Relaxed structures from a DFT study of Si on C's site at the single Shockley stacking fault (4,2) on (0001) in SiC (P63mc)

They can include metastable forms and reference structures, such as a clean host or a free molecule. Learned potentials proposed many of the starting structures, and made any amorphous part.

A guest at one site (C143Si145), relaxed in r2SCAN:
288
Lattice="9.2357 -5.3322 0 0 10.6644 0 -1.5393 -0.8887 30.214" pbc="T T T"
C 4.616 -2.666 1.884
C 7.695 -2.666 1.885
C 0 0 1.884
C 3.078 0 1.884
C 6.156 0.001 1.884
C 1.539 2.666 1.884
C 4.618 2.666 1.885
C 7.697 2.666 1.884
C -0.001 5.331 1.884
C 3.079 5.331 1.884
C 6.157 5.333 1.884
C 1.539 7.997 1.885
Si 6.155 -3.554 2.506
Si 1.539 -0.889 2.507
Si 4.618 -0.889 2.507
Si 7.694 -0.888 2.506
Si -0.001 1.777 2.507
Si 3.078 1.777 2.507
Si 6.158 1.778 2.506
Si 1.539 4.443 2.507
Si 4.619 4.444 2.506
Si 7.696 4.443 2.507
Si 0 7.107 2.506
Si 3.078 7.107 2.506
C 6.153 -3.553 4.391
C 1.539 -0.89 4.392
C 4.617 -0.889 4.393
C 7.692 -0.887 4.391
C -0.002 1.778 4.392
C 3.079 1.778 4.392
C 6.16 1.78 4.391
C 1.539 4.443 4.393
C 4.621 4.445 4.391
C 7.696 4.444 4.393
C 0 7.105 4.391
C 3.078 7.105 4.391
Si 7.691 -4.441 5.013
Si 3.078 -1.784 5.013
Si 6.155 -1.777 5.021
Si 1.539 0.889 5.016
Si 4.623 0.892 5.013
Si 7.696 0.889 5.021
Si -0.006 3.558 5.013
Si 3.083 3.558 5.013
Si 6.158 3.555 5.021
Si 1.539 6.219 5.021
Si 4.617 6.221 5.021
Si 0 8.881 5.013
C 7.685 -4.439 6.894
C 3.08 -1.789 6.894
C 6.156 -1.777 6.91
C 1.539 0.889 6.906
C 4.628 0.893 6.894
C 7.696 0.889 6.909
C -0.01 3.562 6.894
C 3.088 3.562 6.894
C 6.158 3.555 6.91
C 1.539 6.22 6.91
C 4.618 6.221 6.909
C -0.002 8.875 6.894
Si 4.619 -2.669 7.542
Si 7.695 -2.666 7.539
Si -0.025 -0.014 7.502
Si 3.103 -0.014 7.502
Si 6.16 0 7.542
Si 1.539 2.694 7.502
Si 4.618 2.666 7.539
Si 7.694 2.664 7.542
Si -0.002 5.335 7.542
Si 3.079 5.335 7.542
Si 6.154 5.332 7.542
Si 1.539 7.997 7.539
C 4.62 -2.669 9.438
C 7.695 -2.666 9.438
C -0.04 -0.023 9.376
C 3.117 -0.023 9.376
C 6.161 -0.001 9.438
C 1.539 2.711 9.376
C 4.618 2.666 9.438
C 7.694 2.663 9.438
C -0.002 5.336 9.438
C 3.08 5.336 9.438
C 6.153 5.332 9.438
C 1.539 7.997 9.438
Si 1.539 0.889 9.799
Si 7.689 -4.442 10.064
Si 3.08 -1.784 10.064
Si 6.155 -1.776 10.068
Si 4.624 0.891 10.064
Si 7.696 0.889 10.068
Si -0.006 3.559 10.064
Si 3.083 3.559 10.064
Si 6.159 3.556 10.068
Si 1.539 6.218 10.068
Si 4.617 6.221 10.068
Si -0.002 8.88 10.064
C 7.622 -4.442 11.961
C 3.113 -1.842 11.961
C 6.151 -1.774 11.961
Si 1.539 0.889 11.952
C 4.691 0.891 11.961
C 7.696 0.889 11.959
C -0.039 3.617 11.961
C 3.117 3.617 11.961
C 6.163 3.558 11.961
C 1.539 6.214 11.961
C 4.617 6.221 11.959
C -0.035 8.822 11.961
Si 6.118 -3.546 12.592
Si 4.617 -0.889 12.594
Si 7.669 -0.86 12.592
Si 6.195 1.786 12.592
Si 1.539 4.443 12.594
Si 7.696 4.443 12.595
Si 4.644 4.472 12.592
Si -0.012 7.072 12.592
Si 3.09 7.072 12.592
Si 1.539 -1.129 12.682
Si -0.209 1.897 12.682
Si 3.287 1.898 12.682
C 6.148 -3.548 14.489
C 4.614 -0.887 14.485
C 7.686 -0.885 14.489
C 6.165 1.784 14.489
C 1.539 4.439 14.485
C 4.628 4.447 14.489
C 7.699 4.445 14.485
C 0.001 7.099 14.489
C 3.077 7.099 14.489
C 1.539 -0.935 14.552
C -0.04 1.8 14.552
C 3.118 1.8 14.552
Si 4.61 -2.666 15.117
Si -0.004 -0.002 15.123
Si 3.082 -0.002 15.123
Si 6.152 0.006 15.117
Si 1.539 2.67 15.123
Si 7.704 2.666 15.117
Si -0.004 5.325 15.117
Si 3.082 5.325 15.117
Si 6.161 5.339 15.117
Si 7.669 -2.651 15.154
Si 4.644 2.681 15.154
Si 1.539 7.967 15.154
C 4.613 -2.665 17.006
C 7.681 -2.657 17.029
C -0.001 -0.001 17.011
C 3.079 -0.001 17.011
C 6.154 0.003 17.006
C 1.539 2.667 17.011
C 4.633 2.675 17.029
C 7.7 2.667 17.006
C -0.001 5.328 17.006
C 3.079 5.328 17.006
C 6.16 5.335 17.006
C 1.539 7.981 17.029
Si 7.695 -4.441 17.642
Si 3.076 -1.78 17.642
Si 6.147 -1.772 17.648
Si 1.539 0.889 17.638
Si 4.619 0.891 17.642
Si 7.696 0.889 17.636
Si -0.003 3.554 17.642
Si 3.081 3.554 17.642
Si 6.167 3.56 17.648
Si 1.539 6.209 17.648
Si 4.617 6.221 17.636
Si 0.002 8.884 17.642
C 7.696 -4.443 19.533
C 3.078 -1.778 19.533
C 6.152 -1.775 19.536
C 1.539 0.889 19.531
C 4.618 0.889 19.533
C 7.696 0.889 19.53
C -0.001 3.554 19.533
C 3.079 3.554 19.533
C 6.162 3.557 19.536
C 1.539 6.215 19.536
C 4.617 6.221 19.53
C 0 8.886 19.533
Si 4.616 -2.666 20.156
Si 7.694 -2.665 20.154
Si 0 0 20.154
Si 3.078 0 20.154
Si 6.156 0.002 20.156
Si 1.539 2.666 20.154
Si 4.619 2.667 20.154
Si 7.698 2.666 20.156
Si -0.001 5.33 20.156
Si 3.079 5.331 20.156
Si 6.158 5.334 20.156
Si 1.539 7.996 20.154
C 4.617 -2.667 22.041
C 7.695 -2.666 22.04
C 0 0 22.039
C 3.078 0 22.039
C 6.157 0.001 22.041
C 1.539 2.666 22.039
C 4.618 2.666 22.04
C 7.697 2.665 22.041
C -0.001 5.332 22.041
C 3.079 5.332 22.041
C 6.157 5.333 22.041
C 1.539 7.997 22.04
Si 6.157 -3.555 22.67
Si 1.539 -0.889 22.669
Si 4.617 -0.889 22.669
Si 7.696 -0.889 22.67
Si -0.001 1.777 22.669
Si 3.078 1.777 22.669
Si 6.157 1.778 22.67
Si 1.539 4.443 22.669
Si 4.618 4.443 22.67
Si 7.696 4.443 22.669
Si 0 7.109 22.67
Si 3.078 7.109 22.67
C 6.157 -3.555 24.561
C 1.539 -0.889 24.56
C 4.617 -0.889 24.56
C 7.696 -0.889 24.561
C 0 1.777 24.56
C 3.078 1.777 24.56
C 6.157 1.777 24.561
C 1.539 4.443 24.56
C 4.618 4.443 24.561
C 7.696 4.443 24.56
C 0 7.109 24.561
C 3.078 7.109 24.561
Si 4.617 -2.666 25.183
Si 7.696 -2.666 25.183
Si 0 0 25.183
Si 3.078 0 25.183
Si 6.157 0 25.183
Si 1.539 2.666 25.183
Si 4.617 2.666 25.183
Si 7.696 2.666 25.183
Si 0 5.332 25.183
Si 3.078 5.332 25.183
Si 6.157 5.332 25.183
Si 1.539 7.998 25.183
C 4.617 -2.666 27.068
C 7.696 -2.666 27.069
C 0 0 27.068
C 3.078 0 27.068
C 6.157 0 27.068
C 1.539 2.666 27.068
C 4.617 2.666 27.068
C 7.696 2.666 27.068
C 0 5.332 27.068
C 3.078 5.332 27.068
C 6.157 5.332 27.068
C 1.539 7.998 27.069
Si 7.696 -4.444 27.693
Si 3.078 -1.777 27.693
Si 6.157 -1.778 27.693
Si 1.539 0.889 27.693
Si 4.617 0.889 27.693
Si 7.696 0.888 27.693
Si 0 3.554 27.693
Si 3.078 3.555 27.693
Si 6.157 3.555 27.693
Si 1.539 6.221 27.693
Si 4.617 6.221 27.693
Si 0 8.887 27.693
C 7.696 -4.444 29.578
C 3.078 -1.777 29.578
C 6.156 -1.778 29.578
C 1.539 0.889 29.578
C 4.618 0.889 29.578
C 7.696 0.888 29.578
C 0 3.554 29.578
C 3.078 3.555 29.578
C 6.157 3.555 29.578
C 1.539 6.22 29.578
C 4.617 6.221 29.578
C 0 8.887 29.578
Si 3.078 -3.555 30.207
Si 6.156 -3.555 30.207
Si -1.54 -0.889 30.208
Si 1.539 -0.889 30.207
Si 4.617 -0.889 30.207
Si 0 1.777 30.207
Si 3.078 1.777 30.207
Si 6.157 1.777 30.207
Si -1.54 4.443 30.207
Si 1.539 4.443 30.207
Si 4.618 4.444 30.207
Si 0 7.109 30.207

A guest at one site (C143Si145), relaxed in r2SCAN:
288
Lattice="9.2357 -5.3322 0 0 10.6644 0 -1.5393 -0.8887 30.214" pbc="T T T"
Si 7.657 -2.66 0.003
Si 0.001 0.001 0.013
Si 6.157 0.001 0.013
Si 9.212 0.032 0.003
Si 7.736 2.672 0.003
Si 3.079 5.331 0.013
Si 6.182 5.364 0.003
Si 1.525 7.961 0.003
Si 4.633 7.962 0.003
Si 3.079 -0.24 0.089
Si 1.331 2.787 0.089
Si 4.826 2.787 0.089
C 4.62 -2.676 1.904
C 7.687 -2.663 1.904
C 0.007 0.004 1.911
C 6.151 0.004 1.911
C 7.706 2.669 1.904
C -0.007 5.339 1.904
C 3.079 5.325 1.911
C 6.165 5.339 1.904
C 1.537 7.989 1.904
C 3.079 -0.046 1.962
C 1.5 2.689 1.962
C 4.658 2.689 1.962
Si 6.157 -3.555 2.537
Si 7.693 -0.886 2.532
Si 3.079 1.778 2.511
Si 7.7 4.446 2.532
Si 0 7.11 2.537
Si 3.079 7.106 2.532
Si 1.531 -0.905 2.556
Si 4.627 -0.905 2.556
Si -0.018 1.778 2.556
Si 6.176 1.778 2.556
Si 1.53 4.46 2.556
Si 4.628 4.46 2.556
C 6.157 -3.555 4.425
C 1.532 -0.894 4.436
C 4.625 -0.894 4.436
C 7.698 -0.889 4.422
C -0.008 1.774 4.436
C 3.079 1.778 4.411
C 6.166 1.774 4.436
C 7.696 4.443 4.422
C 1.538 4.453 4.436
C 4.619 4.453 4.436
C 0 7.11 4.425
C 3.079 7.111 4.422
Si 1.539 0.889 5.048
Si 4.619 0.889 5.048
Si 3.079 3.556 5.048
Si 7.693 -4.446 5.056
Si 3.079 -1.778 5.053
Si 6.162 -1.779 5.056
Si 7.701 0.886 5.056
Si 0 3.556 5.053
Si 6.158 3.556 5.053
Si 1.54 6.226 5.056
Si 4.618 6.226 5.056
Si -0.004 8.885 5.056
C 7.694 -4.445 6.94
C 3.079 -1.778 6.938
C 6.16 -1.778 6.94
C 1.54 0.889 6.934
C 4.618 0.889 6.934
C 7.699 0.887 6.94
C 0 3.555 6.938
C 3.079 3.555 6.934
C 6.158 3.555 6.938
C 1.54 6.224 6.94
C 4.618 6.224 6.94
C -0.002 8.886 6.94
Si 4.619 -2.665 7.569
Si 7.698 -2.667 7.569
Si 0 0 7.566
Si 3.079 0.001 7.565
Si 6.158 0 7.566
Si 1.54 2.666 7.565
Si 4.618 2.666 7.565
Si 7.696 2.665 7.569
Si 0.002 5.332 7.569
Si 3.079 5.333 7.566
Si 6.156 5.332 7.569
Si 1.539 8 7.569
C 4.618 -2.665 9.459
C 7.697 -2.666 9.459
C 0.001 0 9.457
C 3.079 0 9.457
C 6.157 0 9.457
C 1.54 2.666 9.457
C 4.618 2.666 9.457
C 7.696 2.666 9.459
C 0.001 5.332 9.459
C 3.079 5.332 9.457
C 6.157 5.332 9.459
C 1.54 7.999 9.459
Si 7.697 -4.444 10.081
Si 3.079 -1.777 10.081
Si 6.158 -1.777 10.081
Si 1.54 0.889 10.08
Si 4.618 0.889 10.08
Si 7.697 0.889 10.081
Si 0.001 3.555 10.081
Si 3.079 3.555 10.08
Si 6.157 3.555 10.081
Si 1.54 6.221 10.081
Si 4.618 6.221 10.081
Si 0 8.887 10.081
C 7.697 -4.444 11.966
C 3.079 -1.777 11.966
C 6.158 -1.777 11.966
C 1.54 0.889 11.965
C 4.618 0.889 11.965
C 7.697 0.889 11.966
C 0.001 3.555 11.966
C 3.079 3.555 11.965
C 6.157 3.555 11.966
C 1.54 6.221 11.966
C 4.618 6.221 11.966
C 0 8.887 11.966
Si 6.157 -3.555 12.591
Si 1.539 -0.888 12.591
Si 4.618 -0.888 12.591
Si 7.697 -0.889 12.591
Si 0 1.777 12.591
Si 3.079 1.778 12.591
Si 6.157 1.777 12.591
Si 1.54 4.444 12.591
Si 4.618 4.444 12.591
Si 7.697 4.444 12.591
Si 0 7.11 12.591
Si 3.079 7.11 12.591
C 6.157 -3.555 14.476
C 1.54 -0.888 14.477
C 4.618 -0.888 14.476
C 7.697 -0.889 14.477
C 0 1.777 14.477
C 3.079 1.778 14.477
C 6.157 1.778 14.476
C 1.54 4.443 14.476
C 4.618 4.444 14.476
C 7.697 4.444 14.476
C 0 7.11 14.476
C 3.079 7.11 14.477
Si 4.618 -2.666 15.1
Si 7.697 -2.666 15.101
Si 0 0 15.101
Si 3.079 0 15.101
Si 6.157 0 15.1
Si 1.54 2.666 15.101
Si 4.618 2.666 15.101
Si 7.697 2.666 15.1
Si 0 5.332 15.1
Si 3.079 5.332 15.1
Si 6.157 5.332 15.1
Si 1.54 7.998 15.101
C 4.618 -2.666 16.985
C 7.697 -2.666 16.986
C 0 0 16.986
C 3.079 0 16.986
C 6.157 0 16.985
C 1.54 2.666 16.986
C 4.618 2.666 16.986
C 7.697 2.666 16.985
C 0 5.332 16.985
C 3.079 5.332 16.985
C 6.158 5.332 16.985
C 1.54 7.998 16.986
Si 7.696 -4.443 17.616
Si 3.079 -1.777 17.616
Si 6.157 -1.777 17.615
Si 1.54 0.889 17.616
Si 4.618 0.889 17.616
Si 7.697 0.889 17.614
Si 0 3.555 17.616
Si 3.079 3.555 17.616
Si 6.158 3.555 17.615
Si 1.54 6.221 17.615
Si 4.618 6.221 17.614
Si 0 8.887 17.616
C 7.696 -4.443 19.507
C 3.079 -1.778 19.507
C 6.157 -1.777 19.506
C 1.54 0.889 19.507
C 4.619 0.889 19.507
C 7.697 0.889 19.503
C 0 3.555 19.507
C 3.079 3.555 19.507
C 6.158 3.555 19.506
C 1.54 6.221 19.506
C 4.618 6.221 19.503
C 0 8.887 19.507
Si 4.618 -2.668 20.127
Si 7.696 -2.665 20.129
Si 0 0 20.129
Si 3.079 0 20.128
Si 6.159 0.001 20.127
Si 1.54 2.667 20.128
Si 4.619 2.667 20.129
Si 7.696 2.664 20.127
Si -0.001 5.334 20.127
Si 3.08 5.334 20.127
Si 6.156 5.333 20.127
Si 1.54 7.997 20.129
C 4.619 -2.669 22.012
C 7.695 -2.665 22.014
C -0.002 -0.001 22.013
C 3.081 -0.001 22.013
C 6.161 0.001 22.012
C 1.54 2.669 22.013
C 4.62 2.667 22.014
C 7.695 2.663 22.012
C -0.002 5.335 22.012
C 3.081 5.335 22.012
C 6.154 5.333 22.012
C 1.54 7.997 22.014
Si 6.158 -3.556 22.647
Si 1.54 -0.891 22.64
Si 4.626 -0.893 22.635
Si 7.698 -0.888 22.647
Si -0.002 1.779 22.64
Si 3.081 1.779 22.64
Si 6.157 1.776 22.647
Si 4.617 4.444 22.647
Si 7.688 4.439 22.635
Si 1.54 4.453 22.635
Si -0.001 7.111 22.647
Si 3.08 7.111 22.647
C 6.16 -3.558 24.542
C 1.54 -0.891 24.531
C 4.636 -0.899 24.518
C 7.701 -0.889 24.542
C -0.001 1.779 24.531
C 3.081 1.779 24.531
C 6.155 1.774 24.542
C 4.614 4.444 24.542
C 7.679 4.433 24.518
C 1.54 4.464 24.518
C -0.002 7.114 24.542
C 3.081 7.114 24.542
Si -0.024 -0.014 25.125
Si 3.103 -0.014 25.125
Si 1.54 2.694 25.125
Si 4.623 -2.667 25.166
Si 7.698 -2.667 25.168
Si 6.161 -0.003 25.166
Si 4.617 2.666 25.168
Si 7.692 2.665 25.166
Si 0.002 5.337 25.166
Si 3.078 5.337 25.166
Si 6.154 5.329 25.166
Si 1.54 8 25.168
C -0.04 -0.023 26.992
C 3.119 -0.023 26.992
C 1.54 2.713 26.992
C 4.623 -2.667 27.057
C 7.697 -2.666 27.061
C 6.161 -0.003 27.057
C 4.618 2.666 27.061
C 7.692 2.665 27.057
C 0.001 5.337 27.057
C 3.078 5.337 27.057
C 6.154 5.329 27.057
C 1.54 7.999 27.061
Si 1.54 0.889 27.418
Si 7.69 -4.443 27.685
Si 3.082 -1.784 27.685
Si 6.156 -1.777 27.693
Si 4.625 0.89 27.685
Si 7.697 0.889 27.686
Si -0.004 3.561 27.685
Si 3.083 3.561 27.685
Si 6.159 3.556 27.693
Si 1.54 6.22 27.693
Si 4.618 6.221 27.686
Si -0.003 8.881 27.685
C 7.623 -4.443 29.584
C 3.115 -1.841 29.584
C 6.151 -1.773 29.587
Si 1.54 0.889 29.567
C 4.692 0.889 29.584
C 7.697 0.889 29.575
C -0.037 3.619 29.584
C 3.116 3.619 29.584
C 6.164 3.559 29.587
C 1.54 6.214 29.587
C 4.618 6.221 29.575
C -0.036 8.824 29.584

A guest at one site (C143Si145), relaxed in r2SCAN:
288
Lattice="9.2357 -5.3322 0 0 10.6644 0 -1.5393 -0.8887 30.214" pbc="T T T"
C 4.628 -2.671 1.895
C 7.667 -2.599 1.893
Si 0.001 0.001 1.898
C 3.152 -0.007 1.893
C 6.158 0.001 1.891
C 7.654 2.608 1.893
C 1.569 2.734 1.893
C 4.608 2.661 1.895
C 0.001 5.344 1.895
C 3.079 5.333 1.891
C 6.085 5.325 1.893
C 1.583 7.94 1.893
Si 6.163 -3.558 2.522
Si 4.658 -0.899 2.524
Si 7.687 -0.848 2.524
Si 6.128 1.749 2.524
Si 3.073 1.775 2.522
Si 4.579 4.433 2.524
Si 1.55 4.484 2.524
Si 0.001 7.117 2.522
Si 3.109 7.081 2.524
Si 1.75 -1.009 2.619
Si 0.001 2.02 2.619
Si 7.487 4.323 2.619
C 6.162 -3.557 4.414
C 4.628 -0.896 4.42
C 7.699 -0.877 4.42
C 3.075 1.775 4.414
C 6.147 1.773 4.42
C 4.609 4.437 4.42
C 1.538 4.456 4.42
C 0.001 7.115 4.414
C 3.09 7.106 4.42
C 1.58 -0.911 4.486
C 0.001 1.824 4.486
C 7.657 4.421 4.486
Si 6.166 -1.778 5.047
Si 4.614 0.882 5.047
Si 7.693 0.897 5.047
Si 3.071 3.554 5.047
Si 1.544 6.229 5.047
Si 4.623 6.214 5.047
Si 7.693 -4.441 5.056
Si 3.107 -1.793 5.086
Si 1.544 0.892 5.056
Si 6.13 3.539 5.086
Si 0.001 3.588 5.086
Si 0.001 8.883 5.056
C 7.696 -4.443 6.943
C 6.162 -1.779 6.937
C 1.541 0.89 6.943
C 4.615 0.886 6.937
C 7.696 0.894 6.937
C 3.075 3.553 6.937
C 1.541 6.226 6.937
C 4.622 6.218 6.937
C 0.001 8.886 6.943
C 3.095 -1.786 6.961
C 6.142 3.546 6.961
C 0.001 3.573 6.961
Si 4.629 -2.672 7.579
Si 7.699 -2.663 7.574
Si 0.001 0 7.57
Si 3.08 -0.003 7.574
Si 6.158 0 7.567
Si 1.538 2.669 7.574
Si 4.608 2.66 7.579
Si 7.694 2.667 7.574
Si 0 5.344 7.579
Si 3.079 5.332 7.567
Si 6.156 5.329 7.574
Si 1.543 7.999 7.574
C 4.623 -2.669 9.468
C 7.697 -2.665 9.464
C 0 0 9.462
C 3.079 -0.001 9.464
C 6.158 0 9.46
C 1.539 2.667 9.464
C 4.613 2.663 9.468
C 7.696 2.667 9.464
C 0 5.338 9.468
C 3.079 5.332 9.46
C 6.157 5.332 9.464
C 1.54 7.999 9.464
Si 7.697 -4.444 10.086
Si 3.081 -1.778 10.086
Si 6.159 -1.777 10.088
Si 1.539 0.889 10.086
Si 4.617 0.887 10.088
Si 7.696 0.89 10.088
Si 0 3.557 10.086
Si 3.077 3.555 10.088
Si 6.155 3.554 10.086
Si 1.541 6.223 10.088
Si 4.619 6.219 10.088
Si 0 8.887 10.086
C 7.697 -4.444 11.971
C 3.08 -1.778 11.972
C 6.158 -1.777 11.973
C 1.539 0.889 11.971
C 4.618 0.888 11.973
C 7.696 0.889 11.973
C 0 3.556 11.972
C 3.078 3.555 11.973
C 6.157 3.554 11.972
C 1.54 6.221 11.973
C 4.618 6.22 11.973
C 0 8.887 11.971
Si 6.158 -3.555 12.597
Si 1.54 -0.889 12.596
Si 4.618 -0.889 12.597
Si 7.697 -0.888 12.597
Si 0 1.778 12.596
Si 3.079 1.777 12.597
Si 6.157 1.777 12.597
Si 1.539 4.444 12.597
Si 4.618 4.443 12.597
Si 7.696 4.443 12.596
Si 0 7.11 12.597
Si 3.079 7.11 12.597
C 6.157 -3.555 14.482
C 1.54 -0.889 14.482
C 4.618 -0.889 14.483
C 7.697 -0.889 14.483
C 0 1.778 14.482
C 3.079 1.777 14.482
C 6.157 1.777 14.483
C 1.539 4.444 14.483
C 4.618 4.443 14.483
C 7.697 4.443 14.482
C 0 7.11 14.482
C 3.079 7.11 14.483
Si 4.618 -2.666 15.107
Si 7.697 -2.666 15.106
Si 0 0 15.106
Si 3.079 0 15.106
Si 6.157 0 15.107
Si 1.539 2.666 15.106
Si 4.618 2.666 15.107
Si 7.697 2.666 15.107
Si 0 5.332 15.107
Si 3.079 5.332 15.107
Si 6.157 5.332 15.107
Si 1.54 7.998 15.106
C 4.618 -2.666 16.992
C 7.697 -2.666 16.991
C 0 0 16.991
C 3.079 0 16.991
C 6.157 0 16.992
C 1.539 2.666 16.991
C 4.618 2.666 16.992
C 7.697 2.666 16.992
C 0 5.332 16.992
C 3.079 5.332 16.992
C 6.157 5.332 16.992
C 1.539 7.998 16.991
Si 7.697 -4.443 17.621
Si 3.079 -1.777 17.621
Si 6.157 -1.777 17.621
Si 1.54 0.889 17.621
Si 4.618 0.889 17.621
Si 7.697 0.889 17.621
Si 0 3.555 17.621
Si 3.079 3.555 17.621
Si 6.157 3.555 17.621
Si 1.54 6.221 17.621
Si 4.618 6.221 17.621
Si 0 8.887 17.621
C 7.697 -4.443 19.512
C 3.079 -1.777 19.511
C 6.157 -1.777 19.511
C 1.54 0.889 19.512
C 4.618 0.889 19.511
C 7.697 0.889 19.512
C 0 3.555 19.511
C 3.079 3.555 19.511
C 6.157 3.555 19.512
C 1.54 6.221 19.511
C 4.618 6.221 19.512
C 0 8.887 19.512
Si 4.618 -2.665 20.134
Si 7.697 -2.665 20.134
Si 0 0 20.134
Si 3.079 0 20.134
Si 6.157 0 20.134
Si 1.539 2.667 20.134
Si 4.618 2.666 20.134
Si 7.697 2.666 20.134
Si 0.001 5.332 20.134
Si 3.078 5.332 20.134
Si 6.157 5.333 20.134
Si 1.54 7.998 20.134
C 4.619 -2.665 22.018
C 7.697 -2.664 22.019
C 0.001 0.001 22.018
C 3.079 -0.001 22.018
C 6.156 0 22.018
C 1.539 2.667 22.018
C 4.617 2.666 22.019
C 7.697 2.666 22.018
C 0.001 5.333 22.018
C 3.078 5.332 22.018
C 6.157 5.333 22.018
C 1.541 7.998 22.019
Si 6.157 -3.553 22.647
Si 1.541 -0.889 22.647
Si 7.697 -0.885 22.647
Si 0 1.779 22.647
Si 3.076 1.776 22.647
Si 6.156 1.777 22.647
Si 4.617 4.443 22.647
Si 7.697 4.444 22.647
Si 0.001 7.109 22.647
Si 3.082 7.108 22.647
Si 4.618 -0.888 22.651
Si 1.54 4.444 22.651
C 6.158 -3.552 24.537
C 1.541 -0.89 24.537
C 4.618 -0.888 24.545
C 7.697 -0.881 24.536
C -0.001 1.78 24.537
C 3.072 1.774 24.536
C 6.155 1.778 24.537
C 1.54 4.444 24.545
C 4.617 4.442 24.537
C 7.697 4.444 24.537
C 0.003 7.11 24.537
C 3.085 7.106 24.536
Si 4.621 -2.667 25.167
Si 7.697 -2.656 25.154
Si 0.002 0.001 25.157
Si 3.077 -0.001 25.167
Si 6.157 0.003 25.167
Si 1.537 2.665 25.167
Si 4.61 2.662 25.154
Si 7.697 2.665 25.157
Si 0.001 5.335 25.167
Si 3.081 5.331 25.167
Si 6.156 5.334 25.157
Si 1.548 7.994 25.154
C 7.697 -2.645 27.031
C 0.002 0.001 27.041
C 4.601 2.657 27.031
C 7.697 2.665 27.041
C 6.156 5.333 27.041
C 1.557 7.989 27.031
C 4.623 -2.667 27.057
C 3.075 -0.003 27.057
C 6.157 0.006 27.057
C 1.535 2.665 27.057
C 0.001 5.338 27.057
C 3.083 5.329 27.057
Si 7.697 -4.417 27.639
Si 6.135 3.542 27.639
Si 0.023 8.874 27.639
Si 3.083 -1.781 27.68
Si 6.159 -1.771 27.68
Si 1.535 0.887 27.685
Si 4.612 0.888 27.68
Si 7.697 0.894 27.685
Si -0.001 3.561 27.68
Si 3.075 3.551 27.68
Si 1.546 6.22 27.68
Si 4.622 6.219 27.685
C 7.697 -4.399 29.504
C 6.12 3.533 29.504
C 0.039 8.866 29.504
C 3.085 -1.783 29.571
C 6.16 -1.769 29.571
C 1.533 0.885 29.581
C 4.61 0.887 29.571
C 7.697 0.897 29.581
C 3.073 3.549 29.571
C -0.002 3.563 29.571
C 1.548 6.22 29.571
C 4.625 6.218 29.581
Si 7.697 4.444 29.946
Si 3.085 -3.558 30.211
Si 6.163 -3.544 30.203
Si 1.546 -0.898 30.203
Si 4.618 -0.888 30.207
Si -0.005 1.788 30.203
Si 3.073 1.775 30.211
Si 6.146 1.778 30.203
Si 1.54 4.444 30.206
Si 4.612 4.435 30.203
Si -1.539 4.451 30.211
Si 0.012 7.11 30.203
